Relaxed point defects in BiIn3S6 (P21/m)

Each is one defect in a periodic cell, named by the atoms that it adds and removes. Nearby atoms may have rearranged, and its site needn't be the most stable one. Unless it was free, the lattice is the bulk crystal's, which may come from another functional.

One S vacancy (Bi6In18S35, charge +2), relaxed in r2SCAN+rVV10:
59
Lattice="10.7044 0 -0.3258 0 11.6139 0 5.4156 0 10.9627" pbc="T T T"
In 9.264 4.8 0.018
In 9.263 8.762 0.017
In 9.264 0.972 0.144
S 6.779 4.763 0.419
S 6.777 8.793 0.416
S 6.775 0.975 0.484
S 1.03 4.937 1.239
S 1.022 8.621 1.242
S 1.081 0.967 1.386
In 6.502 6.777 1.849
In 6.595 2.881 2.147
In 6.59 10.681 2.139
S 9.147 2.927 2.352
S 9.141 10.616 2.353
S 8.98 6.778 2.495
S 4.122 2.925 2.595
S 4.119 10.629 2.591
S 4.206 6.777 2.723
In 3.07 0.97 3.852
In 3.11 4.826 3.93
In 3.114 8.728 3.93
Bi 9.566 0.967 4.239
S 6.903 0.974 4.262
S 12.087 2.907 4.3
Bi 9.619 4.832 4.291
S 12.117 6.776 4.298
Bi 9.62 8.719 4.295
S 12.088 10.644 4.298
S 6.926 4.719 4.381
S 6.927 8.842 4.382
S 4.03 0.966 6.247
Bi 6.44 3.001 6.279
S 4.01 4.808 6.325
S 9.158 6.774 6.321
S 4.015 8.744 6.323
Bi 6.435 10.564 6.277
S 9.122 2.783 6.43
Bi 6.499 6.78 6.418
S 9.125 10.769 6.43
In 13.01 2.889 6.65
In 13.014 10.664 6.649
In 12.959 6.773 6.705
S 11.94 4.814 7.932
S 11.946 8.74 7.93
S 12.148 0.971 8.057
In 9.697 0.971 8.34
S 6.949 4.883 8.269
S 6.952 8.682 8.267
In 9.492 4.851 8.474
In 9.495 8.698 8.462
S 15.293 2.828 9.493
S 15.048 6.779 9.459
S 15.293 10.732 9.486
S 9.272 2.806 10.02
S 9.272 10.743 10.013
S 9.374 6.778 10.134
In 6.878 6.782 10.478
In 6.956 2.925 10.866
In 6.954 10.626 10.857

One S vacancy (Bi6In18S35, charge -2), loosely relaxed in r2SCAN+rVV10:
59
Lattice="10.7044 0 -0.3258 0 11.6139 0 5.4156 0 10.9627" pbc="T T T"
In 9.161 0.912 -0.005
In 9.198 8.693 -0.038
In 9.215 4.798 0.064
S 6.722 0.962 0.55
S 6.754 8.689 0.541
S 6.774 4.839 0.568
S 1.007 8.814 0.909
S 0.976 0.926 1.045
S 1.042 4.906 1.082
In 6.648 2.892 2.249
In 6.606 10.621 2.214
S 9.249 2.894 2.269
In 6.687 6.799 2.275
S 9.29 6.87 2.315
S 9.183 10.64 2.328
S 4.106 2.925 2.593
S 4.166 6.848 2.688
S 4.111 10.652 2.671
In 3.096 0.994 3.932
In 3.133 4.883 3.901
In 3.14 8.756 4.05
S 6.909 1.045 4.175
Bi 9.593 4.814 4.24
S 6.96 4.885 4.169
Bi 9.545 8.68 4.249
Bi 9.549 0.961 4.259
S 12.084 2.952 4.257
S 12.109 6.816 4.295
S 6.935 8.729 4.281
S 12.15 10.711 4.476
S 3.995 1.116 6.301
S 9.197 2.921 6.277
S 3.995 4.894 6.296
S 9.168 6.721 6.276
Bi 6.506 6.773 6.289
Bi 6.533 2.621 6.417
S 4.047 8.692 6.403
In 12.982 2.973 6.624
S 9.059 10.867 6.556
In 13.038 6.781 6.689
In 13.183 10.67 6.897
Bi 6.552 11.312 7.43
S 11.927 4.833 7.949
S 11.881 8.686 7.873
S 12.11 1.063 8.043
S 6.92 4.797 8.252
S 7.027 8.459 8.31
In 9.458 4.761 8.395
In 9.738 0.728 8.519
In 9.54 8.547 8.628
S 14.765 10.635 9.281
S 15.065 2.864 9.401
S 14.94 6.713 9.406
S 9.225 2.703 9.955
S 9.416 6.572 10.181
S 9.557 10.514 10.219
In 6.854 6.792 10.338
In 6.997 10.748 10.302
In 6.811 2.946 10.551

One S vacancy (Bi6In18S35, charge -1, atomic moments summing to 0.7 μB), relaxed in r2SCAN+rVV10:
59
Lattice="10.7044 0 -0.3258 0 11.6139 0 5.4156 0 10.9627" pbc="T T T"
In 9.152 0.966 -0.005
In 9.193 4.829 0.013
In 9.183 8.699 0.002
S 6.725 0.964 0.575
S 6.772 4.843 0.581
S 6.743 8.686 0.557
S 0.961 0.924 0.97
S 0.981 8.758 0.982
S 1.002 4.905 1.081
In 6.608 10.614 2.223
In 6.657 2.908 2.265
S 9.256 2.902 2.305
In 6.679 6.786 2.297
S 9.279 6.82 2.357
S 9.175 10.633 2.362
S 4.123 2.925 2.603
S 4.12 10.628 2.632
S 4.163 6.804 2.699
In 3.144 0.974 3.913
In 3.148 4.851 3.952
In 3.135 8.727 4.012
S 6.928 1.046 4.241
Bi 9.608 0.974 4.235
S 6.974 4.869 4.221
Bi 9.635 4.852 4.244
S 12.128 2.895 4.324
S 12.114 6.773 4.335
S 6.944 8.709 4.297
Bi 9.57 8.686 4.263
S 12.142 10.689 4.401
S 4.043 1.028 6.291
S 4.019 4.857 6.338
S 9.164 6.74 6.324
Bi 6.503 6.783 6.308
S 9.219 2.863 6.366
S 4.028 8.694 6.38
Bi 6.563 2.655 6.45
S 9.109 10.798 6.468
In 13.038 2.946 6.702
In 13.044 6.77 6.732
In 13.112 10.641 6.8
Bi 6.513 11.176 7.022
S 11.907 8.704 7.928
S 11.932 4.831 7.974
S 12.14 1.006 8.063
In 9.687 0.887 8.326
S 6.941 4.835 8.297
S 6.996 8.54 8.334
In 9.478 4.811 8.475
In 9.527 8.631 8.607
S 14.887 10.642 9.329
S 15.041 2.882 9.366
S 14.941 6.755 9.398
S 9.237 2.731 9.981
S 9.353 10.685 10.085
S 9.425 6.673 10.199
In 6.82 10.64 10.291
In 6.864 6.791 10.359
In 6.812 2.975 10.528

One Bi vacancy (Bi5In18S36, charge -3), relaxed in r2SCAN+rVV10:
59
Lattice="10.7044 0 -0.3258 0 11.6139 0 5.4156 0 10.9627" pbc="T T T"
In 9.324 0.962 0.291
In 9.263 4.792 0.321
In 9.258 8.759 0.312
S 6.792 0.978 0.546
S 6.695 4.818 0.514
S 6.688 8.736 0.502
S 1.194 0.967 1.187
S 1.192 4.862 1.171
S 1.19 8.675 1.171
In 6.599 6.781 2.069
In 6.658 2.896 2.207
In 6.655 10.661 2.186
S 9.201 2.961 2.292
S 9.192 10.585 2.289
S 9.141 6.776 2.385
S 4.183 2.906 2.676
S 4.176 6.779 2.719
S 4.187 10.654 2.672
In 3.048 0.973 3.865
In 3.058 4.828 3.906
In 3.051 8.735 3.896
S 7.023 0.97 4.323
S 12.093 2.941 4.275
Bi 9.624 4.7 4.295
S 6.955 4.826 4.289
S 12.079 6.783 4.3
S 6.95 8.732 4.291
Bi 9.616 8.853 4.292
S 12.089 10.628 4.268
Bi 6.562 2.826 6.239
Bi 6.546 10.724 6.242
S 3.953 0.972 6.284
S 4.005 4.852 6.299
S 9.15 6.78 6.322
S 4.003 8.711 6.288
S 9.19 2.967 6.4
Bi 6.496 6.776 6.377
S 9.178 10.587 6.403
In 12.966 10.648 6.649
In 12.971 2.916 6.656
In 13.011 6.78 6.677
S 11.956 4.848 7.942
S 11.956 8.716 7.938
S 11.966 0.974 7.969
S 6.931 0.975 8.255
S 6.853 4.879 8.316
S 6.843 8.677 8.317
In 9.489 0.965 8.405
In 9.436 4.816 8.369
In 9.43 8.729 8.357
S 15.084 2.886 9.597
S 15.091 10.661 9.59
S 14.988 6.777 9.666
S 9.375 6.776 10.017
S 9.363 2.9 10.069
S 9.363 10.641 10.066
In 6.862 6.767 10.444
In 6.895 2.919 10.542
In 6.899 10.621 10.552

One Bi vacancy (Bi5In18S36, charge -2, atomic moments summing to 0.7 μB), relaxed in r2SCAN+rVV10:
59
Lattice="10.7044 0 -0.3258 0 11.6139 0 5.4156 0 10.9627" pbc="T T T"
In 9.324 0.966 0.282
In 9.258 4.788 0.312
In 9.261 8.761 0.304
S 6.785 0.979 0.526
S 6.695 4.848 0.479
S 6.695 8.707 0.468
S 1.199 0.969 1.212
S 1.183 4.849 1.199
S 1.193 8.69 1.204
In 6.656 2.931 2.142
In 6.588 6.781 2.075
In 6.647 10.629 2.126
S 9.187 2.941 2.306
S 9.173 10.603 2.298
S 9.13 6.779 2.389
S 4.21 2.896 2.694
S 4.167 6.779 2.705
S 4.206 10.668 2.68
In 2.993 0.977 3.841
In 3.056 4.832 3.905
In 3.046 8.731 3.887
S 6.967 0.964 4.327
S 12.089 2.948 4.272
Bi 9.62 4.713 4.291
S 6.948 4.821 4.296
S 12.075 6.775 4.3
S 6.943 8.742 4.296
Bi 9.612 8.841 4.288
S 12.081 10.618 4.257
S 3.957 0.972 6.249
Bi 6.551 2.887 6.306
S 4.003 4.853 6.298
S 9.153 6.78 6.322
S 3.999 8.713 6.284
Bi 6.536 10.663 6.315
S 9.179 2.935 6.375
Bi 6.497 6.778 6.371
S 9.167 10.617 6.381
In 12.979 2.908 6.648
In 12.973 10.647 6.631
In 13.001 6.779 6.67
S 11.955 4.838 7.937
S 11.954 8.723 7.931
S 11.987 0.968 7.978
S 6.939 0.976 8.264
S 6.871 4.873 8.314
S 6.856 8.682 8.317
In 9.508 0.966 8.392
In 9.45 4.815 8.376
In 9.439 8.73 8.359
S 15.104 2.888 9.598
S 15.112 10.662 9.596
S 15.024 6.773 9.671
S 9.364 6.779 10.022
S 9.371 2.893 10.073
S 9.371 10.648 10.068
In 6.874 6.77 10.501
In 6.908 2.915 10.567
In 6.913 10.629 10.581

One In vacancy (Bi6In17S36, charge -3), loosely relaxed in r2SCAN+rVV10:
59
Lattice="10.7044 0 -0.3258 0 11.6139 0 5.4156 0 10.9627" pbc="T T T"
In 9.235 0.97 0.076
In 9.273 4.867 0.21
In 9.279 8.684 0.223
S 6.73 0.974 0.46
S 6.722 4.899 0.491
S 6.722 8.664 0.497
S 1.022 0.97 0.989
S 1.122 4.816 1.034
S 1.132 8.731 1.043
In 6.585 2.956 2.025
In 6.57 10.61 2.028
In 6.641 6.78 2.209
S 9.218 6.774 2.271
S 9.126 2.926 2.385
S 9.118 10.622 2.385
S 4.129 6.774 2.624
S 4.566 2.796 3.379
S 4.549 10.761 3.378
In 3.193 4.836 3.958
In 3.184 8.72 3.95
S 7.142 0.966 4.268
S 12.077 3.1 4.263
S 7.03 4.997 4.328
S 7.021 8.562 4.326
Bi 9.78 8.75 4.349
S 12.061 10.456 4.263
Bi 9.793 0.958 4.441
Bi 9.791 4.779 4.352
S 12.14 6.779 4.361
Bi 6.234 2.897 5.912
Bi 6.249 10.656 5.938
S 9.088 2.953 6.263
S 9.089 10.59 6.266
S 4.021 4.91 6.392
Bi 6.578 6.778 6.364
S 9.253 6.774 6.442
S 4.017 8.638 6.39
S 3.989 0.967 6.608
In 13.015 2.887 6.602
In 13.01 10.662 6.591
In 12.978 6.778 6.78
S 11.735 0.968 7.714
S 11.951 4.787 7.963
S 11.952 8.77 7.966
S 6.965 0.964 8.198
S 6.948 4.775 8.27
S 6.954 8.78 8.27
In 9.487 4.809 8.488
In 9.493 8.722 8.499
In 9.436 0.959 8.595
S 14.885 2.956 9.493
S 14.979 6.78 9.497
S 14.898 10.595 9.503
S 9.374 6.764 10.108
S 9.342 2.908 10.195
S 9.348 10.629 10.202
In 6.764 2.886 10.291
In 6.774 10.664 10.3
In 6.843 6.775 10.374

One In vacancy (Bi6In17S36, charge -2, atomic moments summing to 0.6 μB), loosely relaxed in r2SCAN+rVV10:
59
Lattice="10.7044 0 -0.3258 0 11.6139 0 5.4156 0 10.9627" pbc="T T T"
In 9.24 0.979 0.036
In 9.274 4.872 0.201
In 9.269 8.687 0.197
S 6.751 0.982 0.443
S 6.733 4.917 0.473
S 6.733 8.652 0.469
S 0.997 0.964 1.04
S 1.113 4.811 1.075
S 1.108 8.744 1.094
In 6.503 2.971 1.993
In 6.489 10.613 1.973
In 6.63 6.785 2.207
S 9.189 6.775 2.287
S 9.073 2.942 2.365
S 9.053 10.598 2.392
S 4.142 6.763 2.641
S 4.325 2.724 3.08
S 4.435 10.793 3.257
In 3.202 4.798 3.932
In 3.195 8.731 3.92
Bi 9.72 0.946 4.28
S 7.054 1.013 4.308
S 12.031 3.085 4.293
Bi 9.78 4.791 4.319
S 12.119 6.764 4.335
Bi 9.801 8.753 4.346
S 12.032 10.468 4.25
S 6.972 4.924 4.355
S 6.993 8.582 4.352
Bi 6.389 10.648 6.037
Bi 6.502 2.918 6.223
S 9.178 2.925 6.302
Bi 6.568 6.778 6.338
S 9.121 10.632 6.262
S 3.989 0.983 6.445
S 4.02 4.879 6.36
S 4.008 8.666 6.362
S 9.231 6.759 6.452
In 13.005 2.92 6.62
In 12.988 10.641 6.577
In 12.998 6.769 6.731
S 11.851 0.959 7.798
S 11.941 8.747 7.942
S 11.972 4.815 7.988
S 6.998 0.97 8.254
S 6.981 4.775 8.322
S 6.974 8.786 8.294
In 9.526 4.848 8.528
In 9.504 8.689 8.516
In 9.514 0.955 8.622
S 14.933 2.961 9.467
S 15.015 6.781 9.486
S 14.931 10.6 9.468
S 9.37 2.91 10.207
S 9.36 6.771 10.163
S 9.354 10.621 10.203
In 6.798 2.881 10.358
In 6.841 6.794 10.444
In 6.786 10.65 10.358

One interstitial S atom (Bi6In18S37, charge -2), loosely relaxed in r2SCAN+rVV10:
61
Lattice="10.7044 0 -0.3258 0 11.6139 0 5.4156 0 10.9627" pbc="T T T"
S 9.92 10.617 0.077
In 9.29 4.842 0.24
S 6.644 1.048 0.531
S 6.63 8.64 0.534
S 6.846 4.84 0.614
S 1.072 4.842 1.234
S 1.505 1.039 1.463
S 1.524 8.643 1.461
In 6.654 10.652 1.963
In 6.758 2.92 2.32
In 6.753 6.769 2.306
S 9.253 2.886 2.483
S 9.251 6.774 2.478
S 4.292 3.034 2.585
S 4.288 6.635 2.594
S 9.005 10.645 2.807
S 4.556 10.647 3.24
In 3.035 1.079 3.576
In 3.041 8.595 3.582
In 3.22 4.832 3.974
S 12.125 10.642 4.189
S 12.112 3.012 4.275
Bi 9.65 4.834 4.342
S 12.116 6.66 4.275
Bi 9.576 0.962 4.47
S 6.965 1.122 4.521
S 6.965 4.832 4.481
S 6.963 8.562 4.513
Bi 9.571 8.707 4.469
S 4.011 1.232 6.014
S 4.019 8.433 6.019
S 4.083 4.831 6.354
Bi 6.476 2.908 6.532
S 9.187 6.739 6.549
Bi 6.469 6.772 6.519
Bi 6.201 10.648 6.516
S 9.105 10.641 6.529
In 12.912 10.664 6.487
S 9.187 2.931 6.559
In 13.031 2.95 6.617
In 13.032 6.72 6.615
S 11.941 1.015 7.928
S 11.945 8.667 7.923
S 12.046 4.839 8.001
S 14.699 10.643 8.092
S 6.868 0.885 8.483
In 9.433 0.974 8.518
In 9.529 4.838 8.517
In 9.442 8.692 8.524
S 6.88 8.779 8.472
S 6.961 4.842 8.553
S 15.165 2.937 9.519
S 15.156 6.73 9.504
In 14.017 0.805 9.904
In 13.985 8.854 9.873
S 9.466 2.896 10.163
S 9.464 6.772 10.17
S 9.526 10.644 10.173
In 6.997 2.874 10.68
In 6.99 6.813 10.674
In 7.128 10.653 10.902

One interstitial S atom (Bi6In18S37, charge -1, atomic moments summing to 0.7 μB), loosely relaxed in r2SCAN+rVV10:
61
Lattice="10.7044 0 -0.3258 0 11.6139 0 5.4156 0 10.9627" pbc="T T T"
In 1.787 10.646 0.092
S 9.817 10.643 0.138
In 9.283 4.846 0.193
S 6.557 1.059 0.57
S 6.842 4.846 0.598
S 6.553 8.636 0.573
S 1.054 4.841 1.205
S 1.468 1.059 1.494
S 1.466 8.618 1.494
In 6.668 10.658 2.008
In 6.742 2.946 2.308
In 6.74 6.752 2.306
S 9.243 2.896 2.464
S 9.245 6.764 2.464
S 4.289 3.026 2.625
S 4.284 6.645 2.631
S 9.123 10.644 2.631
S 4.483 10.644 3.13
In 3.033 1.069 3.609
In 3.027 8.605 3.61
In 3.225 4.834 3.987
S 12.136 10.64 4.24
S 12.107 3.004 4.281
Bi 9.659 4.83 4.322
S 12.108 6.663 4.284
Bi 9.635 0.989 4.414
Bi 9.628 8.677 4.415
S 7.007 1.035 4.463
S 6.974 4.835 4.466
S 7.001 8.642 4.46
S 3.994 1.156 6.056
S 3.989 8.511 6.06
S 4.083 4.832 6.366
Bi 6.493 2.891 6.508
S 9.196 2.893 6.521
Bi 6.491 6.792 6.505
S 9.193 6.774 6.516
S 9.14 10.641 6.498
In 13.085 10.643 6.511
Bi 6.393 10.651 6.493
In 13.032 2.947 6.617
In 13.03 6.718 6.622
S 11.941 1.006 7.913
S 11.943 8.666 7.914
S 12.033 4.832 7.997
S 14.754 10.641 8.317
S 6.955 4.84 8.444
S 6.894 0.912 8.491
In 9.451 0.989 8.532
In 9.529 4.834 8.499
In 9.458 8.675 8.538
S 6.905 8.76 8.481
S 15.151 2.929 9.501
S 15.149 6.75 9.491
In 13.856 0.877 9.902
In 13.851 8.799 9.902
S 9.432 2.924 10.165
S 9.432 6.741 10.17
S 9.54 10.642 10.161
In 6.97 2.855 10.674
In 6.968 6.824 10.671

One interstitial Bi atom (Bi7In18S36, charge +5), relaxed in r2SCAN+rVV10:
61
Lattice="10.7044 0 -0.3258 0 11.6139 0 5.4156 0 10.9627" pbc="T T T"
In 9.213 1.002 0.113
In 9.202 4.825 0.087
In 9.243 8.722 0.083
S 6.713 0.872 0.566
S 6.709 4.909 0.576
Bi 4.106 8.728 0.861
S 1.399 8.717 1.089
S 1.065 0.899 1.24
S 1.041 4.897 1.255
In 6.522 2.891 2.077
S 9.198 6.942 2.139
S 9.222 10.503 2.164
S 9.117 2.893 2.346
In 6.738 6.512 2.515
In 6.752 10.903 2.519
S 4.069 2.904 2.642
S 4.242 6.821 2.893
S 4.256 10.601 2.899
In 3.003 1.011 3.943
In 3.022 4.797 3.96
Bi 9.697 1.027 4.231
Bi 9.698 4.757 4.239
S 7.002 8.714 4.168
Bi 9.69 8.709 4.195
In 3.077 8.714 4.288
S 7.022 1.012 4.353
S 12.06 2.914 4.424
S 7.022 4.804 4.351
S 12.158 6.764 4.521
S 12.16 10.659 4.53
S 4.076 1.04 6.297
S 9.185 2.906 6.254
S 4.071 4.789 6.318
S 9.229 6.802 6.317
S 9.225 10.618 6.319
Bi 6.547 6.765 6.389
Bi 6.542 10.662 6.376
Bi 6.396 2.914 6.477
S 3.954 8.715 6.62
In 13.072 2.91 6.796
In 13.178 6.668 6.938
In 13.222 10.777 6.944
S 12.058 1.015 8.142
S 12.056 4.799 8.153
In 9.374 8.701 8.208
S 7.013 0.94 8.253
S 7.02 4.874 8.251
S 6.869 8.724 8.263
In 9.573 1.075 8.35
In 9.576 4.727 8.37
S 11.992 8.705 8.452
S 15.188 2.902 9.514
S 15.069 6.774 9.462
S 15.048 10.667 9.471
S 9.28 6.76 9.99
S 9.305 10.658 9.976
S 9.379 2.894 10.105
In 6.812 10.753 10.429
In 6.806 6.66 10.459
S 12.14 8.58 10.515
In 6.96 2.905 10.792

One interstitial Bi atom (Bi7In18S36, charge +3), loosely relaxed in r2SCAN+rVV10:
61
Lattice="10.7044 0 -0.3258 0 11.6139 0 5.4156 0 10.9627" pbc="T T T"
In 9.169 1.034 0.038
In 9.168 4.821 0.033
In 9.198 8.723 0.105
S 6.705 0.942 0.549
S 6.704 4.913 0.55
S 6.68 8.735 0.666
Bi 3.955 8.734 0.854
S 1.183 8.73 0.973
S 0.985 0.943 1.084
S 0.985 4.902 1.086
In 6.536 2.928 2.115
S 9.128 2.918 2.309
In 6.748 6.731 2.302
S 9.285 6.876 2.284
S 9.283 10.589 2.299
In 6.751 10.74 2.299
S 4.061 2.924 2.635
S 4.244 6.835 2.897
S 4.263 10.617 2.911
In 3.045 1.036 3.986
In 3.041 4.804 3.994
Bi 9.638 1.011 4.203
Bi 9.64 4.827 4.204
S 6.963 1.008 4.275
S 6.965 4.853 4.262
In 3.105 8.723 4.276
S 7.019 8.729 4.298
Bi 9.69 8.726 4.276
S 12.054 2.924 4.401
S 12.135 6.77 4.432
S 12.138 10.68 4.42
S 4.025 1.01 6.339
Bi 6.392 2.926 6.333
S 9.129 2.927 6.27
S 4.027 4.829 6.343
S 9.166 6.75 6.304
Bi 6.489 6.783 6.294
Bi 6.483 10.681 6.285
S 9.163 10.708 6.303
S 4.036 8.727 6.558
In 13.04 2.921 6.8
In 13.026 6.777 6.866
In 13.024 10.676 6.859
S 11.982 1.006 8.071
S 11.985 4.837 8.082
S 11.912 8.729 8.061
S 6.936 0.973 8.235
S 6.943 4.874 8.236
S 6.908 8.737 8.22
In 9.44 8.73 8.189
In 9.504 1.096 8.31
In 9.508 4.738 8.312
S 15.041 2.926 9.399
S 14.89 6.82 9.439
S 14.885 10.641 9.45
S 9.259 6.782 9.979
S 9.263 10.678 9.974
S 9.337 2.917 10.071
In 6.709 6.706 10.294
In 6.708 10.754 10.288
In 6.866 2.924 10.562

One interstitial Bi atom (Bi7In18S36, charge +2, atomic moments summing to 0.7 μB), loosely relaxed in r2SCAN+rVV10:
61
Lattice="10.7044 0 -0.3258 0 11.6139 0 5.4156 0 10.9627" pbc="T T T"
In 9.15 1.026 -0.019
In 9.144 4.835 -0.023
In 9.163 8.748 0.031
S 6.707 0.961 0.552
S 6.703 4.909 0.555
S 6.654 8.737 0.647
S 1.066 8.726 0.944
Bi 3.929 8.733 0.921
S 0.945 4.903 1.046
S 0.954 0.95 1.058
In 6.56 2.935 2.142
S 9.144 2.92 2.31
In 6.769 6.751 2.288
S 9.301 6.82 2.331
S 9.291 10.614 2.314
In 6.767 10.729 2.276
S 4.077 2.928 2.648
S 4.281 6.821 2.934
S 4.29 10.632 2.925
In 3.042 1.038 3.993
In 3.055 4.801 4.02
Bi 9.636 0.996 4.195
Bi 9.648 4.839 4.192
S 6.969 1.013 4.284
S 6.977 4.838 4.278
In 3.086 8.723 4.262
S 7.024 8.732 4.298
Bi 9.692 8.722 4.263
S 12.071 2.92 4.412
S 12.141 10.68 4.439
S 12.154 6.763 4.464
S 4.036 1.01 6.333
Bi 6.437 2.928 6.342
S 9.151 2.922 6.344
Bi 6.504 6.786 6.288
S 9.17 6.76 6.316
Bi 6.489 10.683 6.291
S 9.165 10.698 6.321
S 4.046 4.82 6.353
S 4.051 8.734 6.531
In 13.059 2.92 6.819
In 13.088 6.769 6.918
In 13.066 10.686 6.885
S 11.918 8.732 8.047
S 11.979 1.007 8.075
S 11.978 4.832 8.081
S 6.925 0.969 8.25
S 6.907 8.73 8.218
In 9.446 8.717 8.213
In 9.495 1.093 8.313
In 9.501 4.733 8.333
S 6.935 4.88 8.251
S 15.01 2.928 9.36
S 14.861 6.797 9.352
S 14.876 10.689 9.353
S 9.246 6.779 9.998
S 9.256 10.663 9.996
S 9.326 2.904 10.093
In 6.687 6.732 10.275
In 6.694 10.737 10.288
In 6.847 2.925 10.526

One interstitial In atom (Bi6In19S36, charge +3), relaxed in r2SCAN+rVV10:
61
Lattice="10.7044 0 -0.3258 0 11.6139 0 5.4156 0 10.9627" pbc="T T T"
In 9.24 4.842 0.083
In 9.383 1.027 0.281
In 9.382 8.652 0.275
S 6.845 0.935 0.599
S 6.765 4.838 0.576
S 6.851 8.756 0.603
S 1.196 0.916 1.157
S 1.06 4.835 1.228
S 1.192 8.763 1.155
In 6.607 2.988 2.302
In 6.6 6.704 2.285
S 9.173 2.883 2.388
S 9.166 6.784 2.382
S 9.217 10.65 2.405
In 6.68 10.655 2.4
S 4.133 2.923 2.606
S 4.129 6.748 2.603
S 4.208 10.647 2.623
In 3.122 8.693 3.841
In 3.123 0.983 3.852
In 3.1 4.835 3.924
S 12.103 10.645 4.134
S 6.96 1.018 4.321
Bi 9.639 0.973 4.328
Bi 9.726 4.833 4.296
S 6.959 8.667 4.314
Bi 9.633 8.698 4.322
S 12.122 2.916 4.386
S 6.995 4.841 4.389
S 12.119 6.76 4.378
S 3.995 0.966 6.282
S 4.096 4.835 6.302
S 3.995 8.698 6.27
S 9.118 10.64 6.331
Bi 6.521 2.943 6.429
S 9.188 2.901 6.38
Bi 6.523 6.749 6.432
S 9.191 6.777 6.377
Bi 6.454 10.644 6.351
In 13.016 10.64 6.431
In 13.126 6.744 6.744
In 13.128 2.932 6.755
S 11.902 0.866 7.889
S 11.916 8.816 7.9
S 12.071 4.843 8.047
S 7.019 4.845 8.331
S 6.857 0.854 8.373
In 9.396 1.013 8.373
In 9.399 8.658 8.36
S 6.855 8.823 8.361
In 9.595 4.832 8.547
S 15.114 2.876 9.528
S 15.122 6.805 9.529
S 14.789 10.651 9.602
In 12.182 10.655 9.804
S 9.538 10.637 9.992
S 9.407 2.848 10.11
S 9.411 6.823 10.103
In 6.972 10.651 10.482
In 6.934 2.933 10.598
In 6.943 6.74 10.604

One interstitial In atom (Bi6In19S36, charge +1), relaxed in r2SCAN+rVV10:
61
Lattice="10.7044 0 -0.3258 0 11.6139 0 5.4156 0 10.9627" pbc="T T T"
In 9.206 0.985 0.055
In 9.216 4.834 0.051
In 9.242 8.713 0.135
S 6.745 0.937 0.584
S 6.753 4.881 0.571
S 6.687 8.715 0.688
In 4.014 8.704 0.856
S 1.26 8.716 1.009
S 1.018 0.94 1.091
S 1.034 4.873 1.093
In 6.615 2.915 2.166
In 6.739 6.727 2.307
In 6.736 10.694 2.314
S 9.191 2.9 2.355
S 9.3 6.79 2.359
S 9.296 10.624 2.358
S 4.15 2.908 2.684
S 4.218 10.618 2.844
S 4.228 6.817 2.859
In 3.123 1.003 4.041
In 3.126 4.802 4.023
Bi 9.683 0.967 4.249
Bi 9.7 4.845 4.247
In 3.124 8.717 4.22
S 7.005 0.978 4.314
S 7.007 4.846 4.296
S 7.03 8.721 4.325
Bi 9.734 8.711 4.283
S 12.134 2.897 4.414
S 12.165 6.755 4.482
S 12.155 10.645 4.505
Bi 6.532 6.766 6.328
S 9.213 6.757 6.33
Bi 6.53 10.651 6.33
S 9.208 10.659 6.341
S 4.08 0.978 6.399
Bi 6.468 2.905 6.374
S 9.18 2.91 6.353
S 4.079 4.8 6.375
S 4.084 8.698 6.514
In 13.091 2.905 6.825
In 13.104 6.753 6.906
In 13.107 10.655 6.922
S 12.015 0.997 8.084
S 12.029 4.814 8.093
S 11.986 8.704 8.103
S 6.955 8.71 8.247
S 6.961 0.967 8.27
S 6.939 4.841 8.272
In 9.504 8.704 8.276
In 9.534 1.052 8.377
In 9.534 4.734 8.381
S 15.04 2.907 9.439
S 14.972 6.785 9.418
S 14.962 10.652 9.423
S 9.321 6.744 9.993
S 9.327 10.659 10.001
S 9.371 2.889 10.125
In 6.788 6.719 10.347
In 6.786 10.709 10.353
In 6.884 2.907 10.535

One interstitial In atom (Bi6In19S36, charge +2, atomic moments summing to 0.7 μB), relaxed in r2SCAN+rVV10:
61
Lattice="10.7044 0 -0.3258 0 11.6139 0 5.4156 0 10.9627" pbc="T T T"
In 9.206 0.994 0.057
In 9.21 4.824 0.052
In 9.224 8.714 0.151
S 6.746 0.934 0.583
S 6.749 4.883 0.576
S 6.658 8.716 0.694
In 4.002 8.702 0.858
S 1.304 8.711 1.025
S 1.018 0.94 1.103
S 1.023 4.869 1.102
In 6.599 2.912 2.162
In 6.757 6.727 2.312
S 9.308 6.829 2.341
S 9.304 10.586 2.342
In 6.752 10.7 2.317
S 9.177 2.898 2.352
S 4.127 2.904 2.674
S 4.245 6.848 2.822
S 4.233 10.578 2.812
In 3.095 0.997 4.006
In 3.098 4.807 3.998
Bi 9.675 0.979 4.242
Bi 9.685 4.828 4.24
In 3.133 8.714 4.237
S 6.998 0.974 4.311
S 7.003 4.842 4.303
S 7.043 8.716 4.333
Bi 9.726 8.711 4.304
S 12.118 2.9 4.415
S 12.174 6.756 4.453
S 12.17 10.654 4.469
S 9.185 2.904 6.333
S 9.216 6.743 6.343
Bi 6.537 6.768 6.338
Bi 6.537 10.651 6.339
S 4.071 0.972 6.364
Bi 6.472 2.905 6.373
S 4.071 4.818 6.352
S 9.213 10.673 6.352
S 4.08 8.702 6.528
In 13.095 2.903 6.815
In 13.083 6.758 6.886
In 13.089 10.654 6.899
S 12.026 0.993 8.088
S 12.031 4.816 8.092
S 11.977 8.706 8.093
S 6.987 0.96 8.281
S 6.977 4.851 8.278
S 6.951 8.71 8.256
In 9.495 8.706 8.266
In 9.553 1.053 8.386
In 9.552 4.741 8.386
S 15.059 2.907 9.432
S 14.961 6.807 9.457
S 14.957 10.627 9.459
S 9.317 6.783 10.036
S 9.32 10.625 10.039
S 9.384 2.896 10.122
In 6.781 6.714 10.357
In 6.782 10.71 10.363
In 6.898 2.904 10.548
